Relaxed structures from a DFT study of the reaction BH3(g) + H* → BH2* + H2(g) (exchange with a surface group; the two bonds swap partners) at a surface Ge atom on H-covered Ge(110)

They can include metastable forms and reference structures, such as a clean host or a free molecule. Learned potentials proposed many of the starting structures, and made any amorphous part.

A slab (BGe60H25), relaxed in r2SCAN+rVV10 with the first 24 atoms held:
86
Lattice="12.0007 0 0 0 11.3144 0 0 0 25" pbc="T T F"
H 0 0.889 6
H 4 0.889 6
H 8.001 0.889 6
H 2 3.354 6
H 6 3.354 6
H 10.001 3.354 6
H 0 6.546 6
H 4 6.546 6
H 8.001 6.546 6
H 2 9.011 6
H 6 9.011 6
H 10.001 9.011 6
Ge 0 0 7.257
Ge 4 0 7.257
Ge 8.001 0 7.257
Ge 2 4.243 7.257
Ge 6 4.243 7.257
Ge 10.001 4.243 7.257
Ge 0 5.657 7.257
Ge 4 5.657 7.257
Ge 8.001 5.657 7.257
Ge 2 9.9 7.257
Ge 6 9.9 7.257
Ge 10.001 9.9 7.257
Ge 4.004 1.423 9.234
Ge 8.001 1.416 9.235
Ge 11.996 1.422 9.237
Ge 1.998 2.824 9.236
Ge 6.007 2.826 9.24
Ge 9.997 2.827 9.235
Ge 4.003 7.07 9.231
Ge 8.005 7.061 9.247
Ge 11.995 7.073 9.239
Ge 2.001 8.479 9.217
Ge 6.005 8.484 9.238
Ge 9.993 8.496 9.247
Ge 4.011 0.024 11.237
Ge 11.989 0.019 11.241
Ge 2.001 4.22 11.238
Ge 6.004 4.223 11.246
Ge 10.018 4.21 11.246
Ge 0.001 5.64 11.218
Ge 4.01 5.627 11.197
Ge 8.011 5.634 11.241
Ge 1.995 9.944 11.165
Ge 6.003 9.912 11.222
Ge 9.982 9.928 11.237
Ge 7.979 0.044 11.253
Ge 2.013 8.428 13.053
Ge 4.004 7.045 13.159
Ge 7.998 7.069 13.213
Ge 11.985 7.061 13.197
Ge 5.997 8.476 13.189
Ge 9.996 8.482 13.201
Ge 0.041 1.361 13.295
Ge 4.002 1.426 13.256
Ge 7.97 1.479 13.258
Ge 2.001 2.839 13.27
Ge 10.019 2.807 13.266
Ge 5.954 2.929 13.333
Ge 2.146 9.775 15.04
Ge 8.049 0.002 15.184
Ge 2.005 4.337 15.196
Ge 9.957 4.282 15.203
Ge 7.962 5.688 15.217
Ge 11.963 5.656 15.188
Ge 6.091 9.884 15.175
Ge 10.009 9.869 15.201
Ge 4.08 11.241 15.204
Ge 5.836 4.487 15.284
Ge 3.821 5.965 15.327
Ge 0.083 11.136 15.266
H 2.49 8.397 16.064
H 8.067 6.629 16.433
H 11.944 6.587 16.414
H 6.142 9.003 16.429
H 9.925 8.962 16.442
H 0.162 0.685 16.539
H 3.957 0.762 16.49
H 8.027 0.85 16.469
H 2.004 3.448 16.457
H 9.979 3.401 16.467
H 5.842 3.57 16.526
B 3.281 7.449 16.739
H 4.183 8.096 17.181
H 2.43 7.056 17.489
